Relaxed structures: Fm-3m LiF(100) on P212121 BeO2H2(001)

5 cells of LiF(100) on 2 of BeO2H2(001), with [01-3] along [110]; the film is strained by +2.9% and −0.1% in the plane and −0.7% along its normal. The learned potential PET-MAD placed the film on the substrate, for up to three pairs of terminations. DFT then relaxed up to 6 Å on each side of the interface, with the rest of the substrate held and the rest of the film rigid, and the same atoms of each slab alone.

The interface (20 Be, 45 F, 40 H, 45 Li and 40 O atoms), relaxed in r2SCAN+rVV10:
190
Lattice="4.4319 4.5644 0 -4.4319 4.5644 0 0 0 48" pbc="T T F"
H -0.778 2.675 6.517
H -0.778 7.24 6.517
O -0.562 1.785 6.804
O -0.562 6.35 6.804
H 0.731 1.938 7.641
Be -1.663 5.698 7.602
Be 2.769 5.698 7.602
H 0.731 6.503 7.641
O -1.461 4.243 8.075
O 2.971 4.243 8.075
O 1.567 1.91 8.211
O 1.567 6.474 8.211
H -0.526 4.068 8.284
H 3.905 4.068 8.284
Be -2.363 3.239 8.988
Be 2.069 3.239 8.988
H -3.447 5.046 9.379
H 0.985 5.046 9.379
O -3.608 4.101 9.543
O 0.824 4.101 9.543
O -1.399 2.744 10.214
O -1.399 7.308 10.214
H -1.199 1.801 10.362
H -1.199 6.365 10.362
Be -0.16 3.645 10.76
Be -0.16 8.21 10.76
H 1.632 2.614 11.367
H 1.632 7.178 11.367
O -0.74 4.977 11.475
O 3.692 4.977 11.475
O 0.74 2.695 11.766
O 0.74 7.259 11.766
H -1.632 4.896 11.873
H 2.8 4.896 11.873
Be 0.158 1.366 12.478
Be 0.158 5.93 12.478
H -3.24 4.073 12.871
H 1.192 4.073 12.871
O -3.037 5.019 13.022
O 1.395 5.019 13.022
O -0.821 1.827 13.697
O -0.821 6.392 13.697
H -1.024 2.773 13.849
H -1.024 7.338 13.849
Be -2.058 5.481 14.241
Be 2.374 5.481 14.241
H 0.584 1.95 14.846
H 0.584 6.515 14.846
O -1.476 4.152 14.954
O 2.955 4.152 14.954
O 1.476 1.87 15.245
O 1.476 6.434 15.245
H -0.584 4.232 15.352
H 3.848 4.232 15.352
Be -2.374 3.199 15.957
Be 2.058 3.199 15.957
H -3.408 5.056 16.349
H 1.024 5.056 16.349
O -3.611 4.11 16.501
O 0.821 4.11 16.501
O -1.395 2.737 17.176
O -1.395 7.301 17.176
H -1.192 1.791 17.328
H -1.192 6.355 17.328
Be -0.158 3.648 17.72
Be -0.158 8.212 17.72
H 1.632 2.614 18.325
H 1.632 7.178 18.325
O -0.74 4.977 18.432
O 3.692 4.977 18.432
O 0.74 2.695 18.724
O 0.74 7.259 18.724
H -1.632 4.896 18.831
H 2.8 4.896 18.831
Be 0.153 1.369 19.426
Be 0.142 5.939 19.465
H -3.269 4.072 19.809
H 1.213 4.097 19.838
O -3.075 5.013 19.986
O 1.381 5.036 20.044
O -0.828 1.839 20.645
O -0.897 6.385 20.593
H -1.001 2.783 20.798
H -0.903 7.298 20.92
Be -2.098 5.527 21.178
Be 2.4 5.515 21.23
H 0.503 1.801 21.89
O 2.917 4.136 21.94
O -1.633 4.192 21.98
O 1.435 1.942 22.158
O 1.661 6.431 22.348
Be 1.674 3.413 22.525
H -0.768 4.263 22.469
H 3.701 4.17 22.559
Be -2.752 3.349 22.664
H 1.068 5.849 22.862
O 0.627 4.217 23.294
O -3.858 3.984 23.506
H -3.618 4.891 23.746
H 0.333 3.849 24.148
Li 0.183 8.059 25.473
F -2.432 2.616 25.696
F 0.152 3.506 25.74
F 2.83 4.438 25.693
Li 1.109 5.41 25.726
F -3.335 5.452 25.716
F -0.69 6.252 25.674
Li -0.718 1.673 25.805
Li 2.009 2.615 25.819
Li -1.62 4.474 25.81
F -0.7 1.706 27.711
Li -2.489 2.633 27.678
F 1.972 2.631 27.711
Li 0.19 3.541 27.713
Li 2.867 4.436 27.678
F -1.585 4.457 27.704
Li -3.372 5.346 27.695
F 1.079 5.362 27.683
Li -0.671 6.296 27.678
F 0.196 8.103 27.675
Li -0.701 1.708 29.669
F -2.47 2.625 29.663
Li 1.967 2.622 29.669
F 0.191 3.539 29.666
F 2.852 4.449 29.665
Li -1.584 4.453 29.669
F -3.355 5.363 29.666
Li 1.081 5.364 29.664
F -0.69 6.277 29.662
Li 0.19 8.1 29.662
F -0.695 1.711 31.638
Li -2.468 2.624 31.638
F 1.964 2.624 31.638
Li 0.191 3.537 31.638
F -1.581 4.45 31.638
Li 2.85 4.45 31.638
Li -3.354 5.362 31.638
F 1.078 5.362 31.638
Li -0.695 6.275 31.638
F 0.191 8.101 31.638
Li -0.695 1.711 33.607
F -2.468 2.624 33.607
Li 1.964 2.624 33.607
F 0.191 3.537 33.607
Li -1.581 4.45 33.607
F 2.85 4.45 33.607
F -3.354 5.362 33.607
Li 1.078 5.362 33.607
F -0.695 6.275 33.607
Li 0.191 8.101 33.607
F -0.695 1.711 35.576
Li -2.468 2.624 35.576
F 1.964 2.624 35.576
Li 0.191 3.537 35.576
F -1.581 4.45 35.576
Li 2.85 4.45 35.576
Li -3.354 5.362 35.576
F 1.078 5.362 35.576
Li -0.695 6.275 35.576
F 0.191 8.101 35.576
Li -0.695 1.711 37.546
F -2.468 2.624 37.546
Li 1.964 2.624 37.546
F 0.191 3.537 37.546
Li -1.581 4.45 37.546
F 2.85 4.45 37.546
F -3.354 5.362 37.546
Li 1.078 5.362 37.546
F -0.695 6.275 37.546
Li 0.191 8.101 37.546
F -0.697 1.71 39.518
Li -2.472 2.626 39.53
F 1.962 2.623 39.518
Li 0.187 3.539 39.53
F -1.584 4.449 39.518
Li 2.846 4.452 39.53
Li -3.359 5.365 39.53
F 1.075 5.362 39.518
Li -0.699 6.278 39.53
F 0.189 8.101 39.518
Li -0.696 1.711 41.449
Li 1.963 2.624 41.449
Li -1.583 4.449 41.449
Li 1.077 5.362 41.449
Li 0.19 8.101 41.449
F -2.472 2.624 41.529
F 0.187 3.537 41.529
F 2.846 4.45 41.529
F -3.358 5.363 41.529
F -0.699 6.276 41.529

The strained slab of Fm-3m LiF(100) alone (45 F and 45 Li atoms), relaxed in r2SCAN+rVV10:
90
Lattice="4.4319 4.5644 0 -4.4319 4.5644 0 0 0 30.24" pbc="T T F"
F -2.471 2.618 7.213
F 0.189 3.53 7.213
F 2.848 4.443 7.213
F -3.356 5.357 7.213
F -0.697 6.269 7.213
Li -0.699 1.701 7.272
Li 1.959 2.611 7.271
Li -1.586 4.44 7.272
Li 1.074 5.352 7.272
Li 0.186 8.091 7.272
F -0.697 1.705 9.21
Li -2.471 2.618 9.197
F 1.962 2.618 9.21
Li 0.189 3.529 9.197
F -1.584 4.444 9.21
Li 2.848 4.441 9.196
Li -3.357 5.355 9.199
F 1.076 5.356 9.209
Li -0.698 6.268 9.198
F 0.189 8.095 9.209
Li -0.7 1.704 11.18
F -2.47 2.619 11.18
Li 1.96 2.618 11.181
F 0.189 3.532 11.18
Li -1.585 4.443 11.181
F 2.848 4.444 11.18
F -3.356 5.357 11.18
Li 1.074 5.354 11.18
F -0.697 6.27 11.18
Li 0.188 8.094 11.181
F -0.697 1.706 13.153
Li -2.47 2.619 13.153
F 1.962 2.619 13.153
Li 0.189 3.532 13.153
F -1.584 4.445 13.153
Li 2.848 4.445 13.153
Li -3.356 5.358 13.153
F 1.075 5.358 13.153
Li -0.697 6.271 13.153
F 0.189 8.096 13.153
Li -0.697 1.706 15.122
F -2.47 2.619 15.122
Li 1.962 2.619 15.122
F 0.189 3.532 15.122
Li -1.584 4.445 15.122
F 2.848 4.445 15.122
F -3.356 5.358 15.122
Li 1.075 5.358 15.122
F -0.697 6.271 15.122
Li 0.189 8.096 15.122
F -0.697 1.706 17.091
Li -2.47 2.619 17.091
F 1.962 2.619 17.091
Li 0.189 3.532 17.091
F -1.584 4.445 17.091
Li 2.848 4.445 17.091
Li -3.356 5.358 17.091
F 1.075 5.358 17.091
Li -0.697 6.271 17.091
F 0.189 8.096 17.091
Li -0.697 1.706 19.061
F -2.47 2.619 19.061
Li 1.962 2.619 19.061
F 0.189 3.532 19.061
Li -1.584 4.445 19.061
F 2.848 4.445 19.061
F -3.356 5.358 19.061
Li 1.075 5.358 19.061
F -0.697 6.271 19.061
Li 0.189 8.096 19.061
F -0.7 1.706 21.033
Li -2.474 2.621 21.045
F 1.959 2.618 21.033
Li 0.185 3.534 21.045
F -1.586 4.444 21.033
Li 2.844 4.447 21.045
Li -3.361 5.36 21.045
F 1.073 5.357 21.033
Li -0.702 6.273 21.045
F 0.187 8.096 21.033
Li -0.699 1.706 22.964
F -2.474 2.619 23.044
Li 1.961 2.619 22.964
F 0.185 3.532 23.044
Li -1.585 4.445 22.964
F 2.844 4.445 23.044
F -3.361 5.358 23.044
Li 1.074 5.357 22.964
F -0.702 6.271 23.044
Li 0.188 8.096 22.964

The interface (20 Be, 45 F, 40 H, 45 Li and 40 O atoms), relaxed in r2SCAN+rVV10:
190
Lattice="4.4319 4.5644 0 -4.4319 4.5644 0 0 0 50.4" pbc="T T F"
H 0.676 1.941 7.398
H 0.676 6.505 7.398
O 1.456 1.761 7.924
O 1.456 6.325 7.924
H -3.327 4.983 8.713
H 1.105 4.983 8.713
Be -2.541 2.905 8.801
Be 1.891 2.905 8.801
O -3.444 4.099 9.161
O 0.988 4.099 9.161
O -1.291 2.715 9.71
O -1.291 7.279 9.71
H -1.019 1.787 9.835
H -1.019 6.351 9.835
Be -0.088 3.678 10.271
Be -0.088 8.243 10.271
H 1.667 2.579 11.047
O -0.699 4.972 11.01
O 3.733 4.972 11.01
H 1.667 7.144 11.047
O 0.749 2.691 11.337
H -1.611 4.883 11.339
H 2.821 4.883 11.339
O 0.749 7.255 11.337
Be 0.156 1.354 12.041
Be 0.156 5.918 12.041
H -3.24 4.073 12.432
H 1.192 4.073 12.432
O -3.037 5.019 12.584
O 1.395 5.019 12.584
O -0.821 1.827 13.259
O -0.821 6.392 13.259
H -1.024 2.773 13.41
H -1.024 7.338 13.41
Be -2.058 5.481 13.803
Be 2.374 5.481 13.803
H 0.584 1.95 14.408
H 0.584 6.515 14.408
O -1.476 4.152 14.515
O 2.955 4.152 14.515
O 1.476 1.87 14.806
O 1.476 6.434 14.806
H -0.584 4.232 14.914
H 3.848 4.232 14.914
Be -2.374 3.199 15.519
Be 2.058 3.199 15.519
H -3.408 5.056 15.911
H 1.024 5.056 15.911
O -3.611 4.11 16.062
O 0.821 4.11 16.062
O -1.395 2.737 16.738
O -1.395 7.301 16.738
H -1.192 1.791 16.889
H -1.192 6.355 16.889
Be -0.158 3.648 17.281
Be -0.158 8.212 17.281
H 1.632 2.614 17.887
H 1.632 7.178 17.887
O -0.74 4.977 17.994
O 3.692 4.977 17.994
O 0.74 2.695 18.285
O 0.74 7.259 18.285
H -1.632 4.896 18.392
H 2.8 4.896 18.392
Be 0.158 1.366 18.997
Be 0.158 5.93 18.997
H -3.24 4.073 19.39
H 1.192 4.073 19.39
O -3.037 5.019 19.541
O 1.395 5.019 19.541
O -0.821 1.827 20.217
O -0.821 6.392 20.217
H -1.032 2.767 20.361
H -1.024 7.335 20.353
Be -2.058 5.479 20.759
Be 2.375 5.496 20.763
H 0.603 1.947 21.422
O 2.987 4.154 21.443
O -1.495 4.159 21.498
H 0.613 6.532 21.473
H 3.903 4.265 21.739
O 1.507 1.847 21.77
H -0.56 4.23 21.759
O 1.522 6.455 21.815
Be 2.132 3.136 22.477
Be -2.329 3.198 22.59
H 1.188 5.032 22.844
O 0.913 4.098 22.939
H -3.279 5.088 23.019
O -3.547 4.164 23.187
O -1.267 7.313 23.639
O -1.242 2.821 23.708
Be -0.237 3.951 23.98
H -1.004 6.428 24.015
Be -0.413 8.538 24.032
H -1.207 1.946 24.187
O -0.363 5.177 24.827
O 3.363 5.073 24.868
H 2.44 4.84 25.026
H -0.857 5.171 25.663
Li 3.435 5.25 27.008
F -0.17 2.542 27.162
F 2.477 3.383 27.167
F -3.691 4.302 27.181
F 1.582 6.142 27.189
Li -1.972 3.355 27.276
Li 0.742 4.332 27.265
F -1.121 5.244 27.276
Li -2.866 6.175 27.284
Li -0.162 7.088 27.275
Li -0.186 2.487 29.174
F -1.949 3.399 29.196
Li 2.498 3.435 29.164
Li -3.731 4.332 29.172
F 0.714 4.325 29.187
Li -1.069 5.237 29.212
F 3.38 5.237 29.161
Li 1.619 6.131 29.169
F -2.848 6.158 29.197
F -0.174 7.066 29.19
F -0.175 2.499 31.157
Li -1.949 3.405 31.159
F 2.489 3.414 31.153
F -3.718 4.325 31.155
Li 0.718 4.321 31.158
F -1.06 5.237 31.158
Li 3.375 5.237 31.151
F 1.602 6.145 31.154
Li -2.835 6.156 31.159
Li -0.169 7.066 31.156
Li -0.171 2.498 33.127
F -1.944 3.411 33.127
Li 2.488 3.411 33.127
Li -3.716 4.324 33.127
F 0.716 4.324 33.127
Li -1.057 5.237 33.127
F 3.375 5.237 33.127
F -2.83 6.15 33.127
Li 1.602 6.15 33.127
F -0.171 7.063 33.127
F -0.171 2.498 35.097
Li -1.944 3.411 35.097
F 2.488 3.411 35.097
F -3.716 4.324 35.097
Li 0.716 4.324 35.097
F -1.057 5.237 35.097
Li 3.375 5.237 35.097
Li -2.83 6.15 35.097
F 1.602 6.15 35.097
Li -0.171 7.063 35.097
Li -0.171 2.498 37.066
F -1.944 3.411 37.066
Li 2.488 3.411 37.066
Li -3.716 4.324 37.066
F 0.716 4.324 37.066
Li -1.057 5.237 37.066
F 3.375 5.237 37.066
F -2.83 6.15 37.066
Li 1.602 6.15 37.066
F -0.171 7.063 37.066
F -0.171 2.498 39.035
Li -1.944 3.411 39.035
F 2.488 3.411 39.035
F -3.716 4.324 39.035
Li 0.716 4.324 39.035
F -1.057 5.237 39.035
Li 3.375 5.237 39.035
Li -2.83 6.15 39.035
F 1.602 6.15 39.035
Li -0.171 7.063 39.035
Li -0.175 2.501 41.02
F -1.946 3.411 41.008
Li 2.484 3.414 41.02
Li -3.721 4.327 41.02
F 0.713 4.324 41.008
Li -1.062 5.239 41.02
F 3.372 5.236 41.008
F -2.832 6.149 41.008
Li 1.598 6.152 41.02
F -0.173 7.062 41.008
Li -1.945 3.411 42.939
Li 0.714 4.324 42.939
Li 3.373 5.237 42.939
Li -2.831 6.15 42.939
Li -0.172 7.063 42.939
F -0.175 2.499 43.019
F 2.484 3.412 43.019
F -3.721 4.324 43.019
F -1.061 5.237 43.019
F 1.598 6.15 43.019
